Relaxed surfaces of Ag5In2O6 (P-31m)

Miller indices refer to the conventional cell with roughly a = 5.8 Å, c = 6.3 Å. A slab's termination, or an adsorbate's site, needn't be the most stable one. Unless it was free, the lattice is the bulk crystal's, which may come from another functional.

A (11-21) slab with H added as an adsorbate (40 Ag, 1 H, 16 In and 48 O atoms), relaxed in RPBE with the first 53 atoms held:
105
Lattice="8.753 0 0 -3.5707 16.7214 0 0 0 25.2529" pbc="T T F"
O 0.662 4.383 6.589
O 6.902 7.695 6.632
O 3.182 12.649 6.585
O 0.773 16.039 6.563
O 0.451 0.359 6.71
Ag -0.697 5.963 6.728
Ag 1.839 14.242 6.71
Ag 3.975 15.832 6.775
Ag 5.55 0.971 7.113
Ag 5.114 13.346 7.065
Ag 2.511 5.188 7.189
O 2.843 8.523 7.198
Ag -0.531 9.224 7.185
O 5.04 10.208 7.151
Ag -0.444 12.582 7.218
O 2.546 1.838 7.282
In 0.42 2.414 7.345
Ag 5.781 4.265 7.267
In -1.193 16.369 7.344
In 4.927 8.031 7.402
In 2.917 10.663 7.398
O 6.934 2.509 7.644
O -1.757 14.219 7.552
O 4.463 5.878 7.709
O 0.734 10.87 7.67
Ag 6.212 11.018 8.637
Ag 3.647 2.707 8.763
Ag 1.756 7.774 9.045
O 0.357 2.762 9.503
O 2.923 11.065 9.541
O -0.896 16.197 9.493
O 5.334 7.917 9.552
Ag 4.202 16.001 9.808
O 0.899 13.54 9.898
Ag 4.602 0.204 9.998
In 7.002 3.023 10.015
Ag 1.564 4.452 9.982
O 7.047 5.217 9.954
In 4.917 5.823 10.035
Ag -1.45 8.551 9.989
Ag 4.166 12.697 9.995
In 0.815 11.348 10.056
O -1.333 11.9 10.09
In -1.196 14.112 10.061
O 4.853 3.601 10.199
O 6.531 0.93 10.485
O 2.775 6.102 10.482
O 0.483 9.209 10.48
O 5.416 14.327 10.467
Ag 1.506 1.115 10.706
Ag 4.072 9.447 10.773
Ag -0.476 6.119 11.382
Ag 2.087 14.421 11.371
Ag 3.674 2.719 12.041
Ag 6.283 11.068 11.984
O 7.411 2.898 12.266
O 4.958 6.219 12.284
O 1.227 11.258 12.285
O -1.205 14.559 12.278
O 0.324 0.23 12.577
In 2.818 6.419 12.705
O 2.942 8.625 12.678
In 0.798 9.151 12.707
In 5.412 14.742 12.745
In 6.939 0.813 12.75
Ag 0.583 3.621 12.759
Ag 6.212 7.85 12.766
Ag 3.156 11.967 12.788
O 3.302 15.334 12.814
Ag 0.052 16.184 12.79
Ag 6.173 4.549 12.95
O 0.714 6.979 12.866
Ag -0.008 12.892 12.946
O 4.853 1.116 13.284
O 2.51 4.339 13.272
O -1.287 9.489 13.255
O 5.106 12.652 13.264
Ag 1.529 1.132 14.008
Ag 4.184 9.53 14.085
O 7.022 1.315 15.128
O 0.857 9.703 15.146
O -2.815 14.652 15.106
O 3.35 6.329 15.182
In 4.783 1.428 15.445
In 2.808 4.179 15.424
In -1.302 9.8 15.407
In 5.378 12.549 15.427
O 2.645 1.991 15.48
O 5.381 10.385 15.537
Ag 4.609 16.282 15.535
Ag 2.048 7.975 15.555
Ag -0.349 2.848 15.671
Ag 5.234 7.169 15.697
Ag 2.16 11.306 15.673
Ag -0.907 15.442 15.657
Ag 6.399 4.697 16.007
H -0.569 12.52 16.018
O 4.726 3.472 16.094
Ag -0.222 6.279 16.107
O -1.336 11.931 16.106
Ag 2.301 14.607 16.131
O 0.858 4.493 16.239
O -1.594 7.853 16.245
O 0.958 16.207 16.244
O 3.449 12.859 16.25

A (11-21) slab with H added as an adsorbate (40 Ag, 1 H, 16 In and 48 O atoms), relaxed in RPBE with the first 53 atoms held:
105
Lattice="8.753 0 0 -3.5707 16.7214 0 0 0 25.2529" pbc="T T F"
O 0.662 4.383 6.589
O 6.902 7.695 6.632
O 3.182 12.649 6.585
O 0.773 16.039 6.563
O 0.451 0.359 6.71
Ag -0.697 5.963 6.728
Ag 1.839 14.242 6.71
Ag 3.975 15.832 6.775
Ag 5.55 0.971 7.113
Ag 5.114 13.346 7.065
Ag 2.511 5.188 7.189
O 2.843 8.523 7.198
Ag -0.531 9.224 7.185
O 5.04 10.208 7.151
Ag -0.444 12.582 7.218
O 2.546 1.838 7.282
In 0.42 2.414 7.345
Ag 5.781 4.265 7.267
In -1.193 16.369 7.344
In 4.927 8.031 7.402
In 2.917 10.663 7.398
O 6.934 2.509 7.644
O -1.757 14.219 7.552
O 4.463 5.878 7.709
O 0.734 10.87 7.67
Ag 6.212 11.018 8.637
Ag 3.647 2.707 8.763
Ag 1.756 7.774 9.045
O 0.357 2.762 9.503
O 2.923 11.065 9.541
O -0.896 16.197 9.493
O 5.334 7.917 9.552
Ag 4.202 16.001 9.808
O 0.899 13.54 9.898
Ag 4.602 0.204 9.998
In 7.002 3.023 10.015
Ag 1.564 4.452 9.982
O 7.047 5.217 9.954
In 4.917 5.823 10.035
Ag -1.45 8.551 9.989
Ag 4.166 12.697 9.995
In 0.815 11.348 10.056
O -1.333 11.9 10.09
In -1.196 14.112 10.061
O 4.853 3.601 10.199
O 6.531 0.93 10.485
O 2.775 6.102 10.482
O 0.483 9.209 10.48
O 5.416 14.327 10.467
Ag 1.506 1.115 10.706
Ag 4.072 9.447 10.773
Ag -0.476 6.119 11.382
Ag 2.087 14.421 11.371
Ag 3.669 2.725 12.046
Ag 6.292 11.076 11.965
O 7.418 2.914 12.258
O 4.952 6.218 12.282
O 1.144 11.328 12.275
O -1.156 14.463 12.259
O 0.304 0.211 12.543
In 2.815 6.441 12.684
O 2.96 8.647 12.68
In 0.807 9.196 12.697
In 5.477 14.724 12.732
In 6.944 0.84 12.759
Ag 0.589 3.644 12.752
O 0.721 7.005 12.845
Ag 6.204 7.844 12.756
Ag 3.082 11.973 12.755
Ag 0.046 16.129 12.76
O 3.308 15.302 12.859
Ag 6.172 4.555 12.957
O -1.305 9.477 13.207
O 5.039 12.635 13.219
O 4.838 1.093 13.255
O 2.514 4.367 13.265
Ag -0.026 12.876 13.71
Ag 1.522 1.136 13.967
Ag 4.179 9.544 14.125
Ag 2.098 14.93 14.776
O 7.008 1.341 15.094
O 0.893 9.634 15.074
O -2.838 14.663 15.053
O 3.398 6.32 15.219
In -1.274 9.867 15.349
In 5.584 12.513 15.31
In 4.745 1.428 15.432
O 2.616 2.021 15.442
In 2.808 4.194 15.416
Ag 2.074 7.939 15.53
O -1.106 12.008 15.538
Ag -0.357 2.87 15.635
O 5.365 10.38 15.606
Ag 2.094 11.327 15.589
Ag -0.9 15.391 15.585
Ag 4.634 16.326 15.559
Ag 5.27 7.196 15.698
Ag 6.388 4.704 16.011
O 4.719 3.465 16.097
Ag -0.23 6.305 16.068
O 3.522 12.908 16.094
O 0.845 4.518 16.208
O -1.564 7.902 16.197
O 0.948 16.182 16.179
H 3.474 13.093 17.046

A (11-21) slab with CO added as an adsorbate (40 Ag, 1 C, 16 In and 49 O atoms), relaxed in RPBE with the first 53 atoms held:
106
Lattice="8.753 0 0 -3.5707 16.7214 0 0 0 25.2529" pbc="T T F"
O 0.662 4.383 6.589
O 6.902 7.695 6.632
O 3.182 12.649 6.585
O 0.773 16.039 6.563
O 0.451 0.359 6.71
Ag -0.697 5.963 6.728
Ag 1.839 14.242 6.71
Ag 3.975 15.832 6.775
Ag 5.55 0.971 7.113
Ag 5.114 13.346 7.065
Ag 2.511 5.188 7.189
O 2.843 8.523 7.198
Ag -0.531 9.224 7.185
O 5.04 10.208 7.151
Ag -0.444 12.582 7.218
O 2.546 1.838 7.282
In 0.42 2.414 7.345
Ag 5.781 4.265 7.267
In -1.193 16.369 7.344
In 4.927 8.031 7.402
In 2.917 10.663 7.398
O 6.934 2.509 7.644
O -1.757 14.219 7.552
O 4.463 5.878 7.709
O 0.734 10.87 7.67
Ag 6.212 11.018 8.637
Ag 3.647 2.707 8.763
Ag 1.756 7.774 9.045
O 0.357 2.762 9.503
O 2.923 11.065 9.541
O -0.896 16.197 9.493
O 5.334 7.917 9.552
Ag 4.202 16.001 9.808
O 0.899 13.54 9.898
Ag 4.602 0.204 9.998
In 7.002 3.023 10.015
Ag 1.564 4.452 9.982
O 7.047 5.217 9.954
In 4.917 5.823 10.035
Ag -1.45 8.551 9.989
Ag 4.166 12.697 9.995
In 0.815 11.348 10.056
O -1.333 11.9 10.09
In -1.196 14.112 10.061
O 4.853 3.601 10.199
O 6.531 0.93 10.485
O 2.775 6.102 10.482
O 0.483 9.209 10.48
O 5.416 14.327 10.467
Ag 1.506 1.115 10.706
Ag 4.072 9.447 10.773
Ag -0.476 6.119 11.382
Ag 2.087 14.421 11.371
Ag 3.69 2.711 12.011
Ag 6.288 11.093 11.984
O 7.329 2.936 12.257
O 4.966 6.144 12.271
O 1.124 11.327 12.27
O -1.167 14.423 12.274
O 0.357 0.245 12.595
O 2.935 8.637 12.644
In 6.952 0.826 12.715
Ag 0.504 3.619 12.73
In 2.828 6.417 12.685
Ag 6.187 7.784 12.747
In 0.782 9.186 12.695
In 5.453 14.733 12.719
Ag 3.057 11.991 12.757
O 3.331 15.345 12.778
Ag 0.043 16.071 12.758
O 0.717 6.992 12.851
O 4.819 1.043 13.187
O 2.454 4.306 13.179
O -1.344 9.443 13.187
O 5.023 12.636 13.189
Ag 6.078 4.492 13.48
Ag -0.143 12.73 13.719
Ag 1.569 1.144 14.04
Ag 4.125 9.508 14.111
O -2.849 14.665 15.049
O 6.989 1.307 15.068
O 3.324 6.298 15.086
O 0.843 9.673 15.059
In 4.798 1.419 15.322
In 2.787 4.178 15.314
In -1.353 9.85 15.335
In 5.419 12.513 15.338
O 2.733 2.024 15.519
Ag 2.006 7.935 15.5
Ag 2.114 11.314 15.545
O -1.256 11.995 15.546
Ag 4.584 16.281 15.473
Ag -0.481 2.95 15.565
O 4.939 3.635 15.594
Ag 5.267 7.054 15.566
O 5.287 10.346 15.584
Ag -0.895 15.368 15.556
Ag -0.312 6.237 15.927
Ag 2.294 14.585 16
O 0.835 4.492 16.143
O -1.621 7.861 16.112
O 3.435 12.845 16.098
O 0.956 16.182 16.139
Ag 6.057 4.466 17.116
C 6.928 5.117 18.805
O 7.454 5.505 19.741

A (11-21) slab with CO added as an adsorbate (40 Ag, 1 C, 16 In and 49 O atoms), relaxed in RPBE with the first 53 atoms held:
106
Lattice="8.753 0 0 -3.5707 16.7214 0 0 0 25.2529" pbc="T T F"
O 0.662 4.383 6.589
O 6.902 7.695 6.632
O 3.182 12.649 6.585
O 0.773 16.039 6.563
O 0.451 0.359 6.71
Ag -0.697 5.963 6.728
Ag 1.839 14.242 6.71
Ag 3.975 15.832 6.775
Ag 5.55 0.971 7.113
Ag 5.114 13.346 7.065
Ag 2.511 5.188 7.189
O 2.843 8.523 7.198
Ag -0.531 9.224 7.185
O 5.04 10.208 7.151
Ag -0.444 12.582 7.218
O 2.546 1.838 7.282
In 0.42 2.414 7.345
Ag 5.781 4.265 7.267
In -1.193 16.369 7.344
In 4.927 8.031 7.402
In 2.917 10.663 7.398
O 6.934 2.509 7.644
O -1.757 14.219 7.552
O 4.463 5.878 7.709
O 0.734 10.87 7.67
Ag 6.212 11.018 8.637
Ag 3.647 2.707 8.763
Ag 1.756 7.774 9.045
O 0.357 2.762 9.503
O 2.923 11.065 9.541
O -0.896 16.197 9.493
O 5.334 7.917 9.552
Ag 4.202 16.001 9.808
O 0.899 13.54 9.898
Ag 4.602 0.204 9.998
In 7.002 3.023 10.015
Ag 1.564 4.452 9.982
O 7.047 5.217 9.954
In 4.917 5.823 10.035
Ag -1.45 8.551 9.989
Ag 4.166 12.697 9.995
In 0.815 11.348 10.056
O -1.333 11.9 10.09
In -1.196 14.112 10.061
O 4.853 3.601 10.199
O 6.531 0.93 10.485
O 2.775 6.102 10.482
O 0.483 9.209 10.48
O 5.416 14.327 10.467
Ag 1.506 1.115 10.706
Ag 4.072 9.447 10.773
Ag -0.476 6.119 11.382
Ag 2.087 14.421 11.371
Ag 3.688 2.682 12.032
Ag 6.279 11.108 11.96
O 7.393 2.889 12.266
O 4.953 6.217 12.265
O 1.131 11.331 12.266
O -1.165 14.436 12.274
O 0.325 0.216 12.557
In 6.931 0.796 12.739
Ag 0.575 3.599 12.729
In 2.812 6.444 12.75
Ag 6.192 7.858 12.718
O 2.951 8.654 12.656
In 0.808 9.18 12.719
Ag 3.065 11.988 12.742
In 5.447 14.718 12.719
O 3.316 15.322 12.8
Ag 0.047 16.082 12.775
O 0.705 6.993 12.854
Ag 6.177 4.561 12.955
O 4.826 1.049 13.248
O 2.506 4.312 13.195
O -1.323 9.494 13.16
O 5.029 12.625 13.189
Ag -0.127 12.753 13.702
Ag 1.537 1.114 13.983
Ag 4.116 9.514 14.15
O 3.283 6.369 15.036
O 0.887 9.6 15.016
O 6.992 1.311 15.108
O -2.863 14.655 15.051
In 2.809 4.203 15.345
In -1.312 9.864 15.302
In 5.424 12.501 15.338
In 4.758 1.416 15.405
O 2.645 2.003 15.444
Ag 5.202 7.159 15.51
Ag 2.103 11.295 15.49
O -1.239 12.001 15.536
Ag 4.573 16.272 15.487
Ag -0.364 2.85 15.621
O 5.317 10.332 15.605
Ag -0.913 15.358 15.57
Ag -0.242 6.287 15.893
Ag 6.382 4.705 15.988
O -1.621 7.853 16.037
Ag 2.279 14.57 15.991
O 4.713 3.479 16.052
O 0.849 4.514 16.14
O 3.419 12.823 16.064
Ag 2.101 8.154 16.219
O 0.938 16.165 16.16
C 2.487 7.834 18.236
O 2.703 7.55 19.321

A (11-21) slab with CO added as an adsorbate (40 Ag, 1 C, 16 In and 49 O atoms), relaxed in RPBE with the first 53 atoms held:
106
Lattice="8.753 0 0 -3.5707 16.7214 0 0 0 25.2529" pbc="T T F"
O 0.662 4.383 6.589
O 6.902 7.695 6.632
O 3.182 12.649 6.585
O 0.773 16.039 6.563
O 0.451 0.359 6.71
Ag -0.697 5.963 6.728
Ag 1.839 14.242 6.71
Ag 3.975 15.832 6.775
Ag 5.55 0.971 7.113
Ag 5.114 13.346 7.065
Ag 2.511 5.188 7.189
O 2.843 8.523 7.198
Ag -0.531 9.224 7.185
O 5.04 10.208 7.151
Ag -0.444 12.582 7.218
O 2.546 1.838 7.282
In 0.42 2.414 7.345
Ag 5.781 4.265 7.267
In -1.193 16.369 7.344
In 4.927 8.031 7.402
In 2.917 10.663 7.398
O 6.934 2.509 7.644
O -1.757 14.219 7.552
O 4.463 5.878 7.709
O 0.734 10.87 7.67
Ag 6.212 11.018 8.637
Ag 3.647 2.707 8.763
Ag 1.756 7.774 9.045
O 0.357 2.762 9.503
O 2.923 11.065 9.541
O -0.896 16.197 9.493
O 5.334 7.917 9.552
Ag 4.202 16.001 9.808
O 0.899 13.54 9.898
Ag 4.602 0.204 9.998
In 7.002 3.023 10.015
Ag 1.564 4.452 9.982
O 7.047 5.217 9.954
In 4.917 5.823 10.035
Ag -1.45 8.551 9.989
Ag 4.166 12.697 9.995
In 0.815 11.348 10.056
O -1.333 11.9 10.09
In -1.196 14.112 10.061
O 4.853 3.601 10.199
O 6.531 0.93 10.485
O 2.775 6.102 10.482
O 0.483 9.209 10.48
O 5.416 14.327 10.467
Ag 1.506 1.115 10.706
Ag 4.072 9.447 10.773
Ag -0.476 6.119 11.382
Ag 2.087 14.421 11.371
Ag 3.67 2.722 12.042
Ag 6.306 11.065 11.995
O 7.409 2.894 12.266
O 4.952 6.201 12.281
O 1.195 11.247 12.296
O -1.219 14.551 12.292
O 0.314 0.229 12.564
In 2.84 6.441 12.735
Ag 6.191 7.839 12.747
In 0.859 9.135 12.666
In 5.398 14.758 12.696
In 6.928 0.813 12.758
Ag 0.58 3.619 12.756
O 3.021 8.681 12.825
Ag 3.127 11.942 12.772
O 3.296 15.334 12.825
Ag 0.043 16.176 12.798
O 0.743 6.992 12.852
Ag 6.176 4.542 12.957
Ag -0.027 12.886 12.959
O -1.255 9.443 13.231
O 5.065 12.669 13.239
O 4.841 1.107 13.29
O 2.501 4.338 13.268
Ag 1.521 1.118 13.995
Ag 4.316 9.654 14.284
O 7.011 1.298 15.115
O 3.306 6.31 15.156
O -2.803 14.623 15.169
O 0.821 9.717 15.268
In 2.792 4.154 15.418
In -1.265 9.544 15.356
In 5.146 12.682 15.377
In 4.768 1.419 15.453
O 2.63 1.971 15.465
Ag 2.039 7.971 15.6
Ag 4.587 16.265 15.568
Ag -0.333 2.799 15.692
Ag 5.185 7.088 15.704
O 5.777 10.704 15.694
Ag -0.905 15.424 15.747
Ag 2.059 11.336 15.796
Ag 6.399 4.626 16.006
O 4.698 3.452 16.116
Ag -0.223 6.183 16.187
O 0.88 4.424 16.316
O -1.65 7.731 16.328
Ag 2.215 14.636 16.256
O 3.349 12.869 16.402
O 0.92 16.259 16.355
O 4.087 9.699 19.08
C 4.98 10.457 19.156
O 5.875 11.214 19.243

A (11-21) slab (40 Ag, 16 In and 48 O atoms), relaxed in RPBE with the first 53 atoms held:
104
Lattice="8.753 0 0 -3.5707 16.7214 0 0 0 25.2529" pbc="T T F"
O 0.662 4.383 6.589
O 6.902 7.695 6.632
O 3.182 12.649 6.585
O 0.773 16.039 6.563
O 0.451 0.359 6.71
Ag -0.697 5.963 6.728
Ag 1.839 14.242 6.71
Ag 3.975 15.832 6.775
Ag 5.55 0.971 7.113
Ag 5.114 13.346 7.065
Ag 2.511 5.188 7.189
O 2.843 8.523 7.198
Ag -0.531 9.224 7.185
O 5.04 10.208 7.151
Ag -0.444 12.582 7.218
O 2.546 1.838 7.282
In 0.42 2.414 7.345
Ag 5.781 4.265 7.267
In -1.193 16.369 7.344
In 4.927 8.031 7.402
In 2.917 10.663 7.398
O 6.934 2.509 7.644
O -1.757 14.219 7.552
O 4.463 5.878 7.709
O 0.734 10.87 7.67
Ag 6.212 11.018 8.637
Ag 3.647 2.707 8.763
Ag 1.756 7.774 9.045
O 0.357 2.762 9.503
O 2.923 11.065 9.541
O -0.896 16.197 9.493
O 5.334 7.917 9.552
Ag 4.202 16.001 9.808
O 0.899 13.54 9.898
Ag 4.602 0.204 9.998
In 7.002 3.023 10.015
Ag 1.564 4.452 9.982
O 7.047 5.217 9.954
In 4.917 5.823 10.035
Ag -1.45 8.551 9.989
Ag 4.166 12.697 9.995
In 0.815 11.348 10.056
O -1.333 11.9 10.09
In -1.196 14.112 10.061
O 4.853 3.601 10.199
O 6.531 0.93 10.485
O 2.775 6.102 10.482
O 0.483 9.209 10.48
O 5.416 14.327 10.467
Ag 1.506 1.115 10.706
Ag 4.072 9.447 10.773
Ag -0.476 6.119 11.382
Ag 2.087 14.421 11.371
Ag 3.679 2.705 12.048
Ag 6.292 11.094 11.979
O 7.405 2.89 12.267
O 4.948 6.215 12.286
O 1.129 11.331 12.272
O -1.164 14.44 12.272
O 0.328 0.219 12.555
In 6.932 0.797 12.737
In 2.807 6.429 12.693
O 2.943 8.64 12.662
In 0.796 9.193 12.696
In 5.448 14.717 12.719
Ag 0.58 3.616 12.754
Ag 6.198 7.844 12.758
Ag 3.061 11.991 12.764
O 3.317 15.324 12.799
Ag 0.046 16.089 12.773
Ag 6.164 4.542 12.941
O 0.713 7 12.854
O -1.311 9.476 13.212
O 5.03 12.624 13.201
O 4.825 1.057 13.251
O 2.509 4.343 13.259
Ag -0.138 12.76 13.711
Ag 1.533 1.112 13.989
Ag 4.152 9.524 14.114
O -2.852 14.664 15.044
O 7 1.312 15.107
O 0.877 9.672 15.084
O 3.368 6.321 15.2
In 4.761 1.405 15.41
In 2.805 4.172 15.409
In -1.307 9.879 15.355
In 5.437 12.511 15.35
O 2.635 1.981 15.469
Ag 2.053 7.957 15.535
Ag 4.584 16.277 15.485
Ag -0.369 2.849 15.637
O 5.324 10.333 15.6
Ag 2.141 11.318 15.566
O -1.233 12.019 15.556
Ag -0.899 15.352 15.567
Ag 5.25 7.193 15.684
Ag 6.386 4.706 15.981
Ag -0.23 6.297 16.038
Ag 2.308 14.578 16.025
O 4.727 3.457 16.054
O 3.461 12.845 16.119
O 0.838 4.5 16.187
O -1.571 7.89 16.165
O 0.95 16.158 16.168
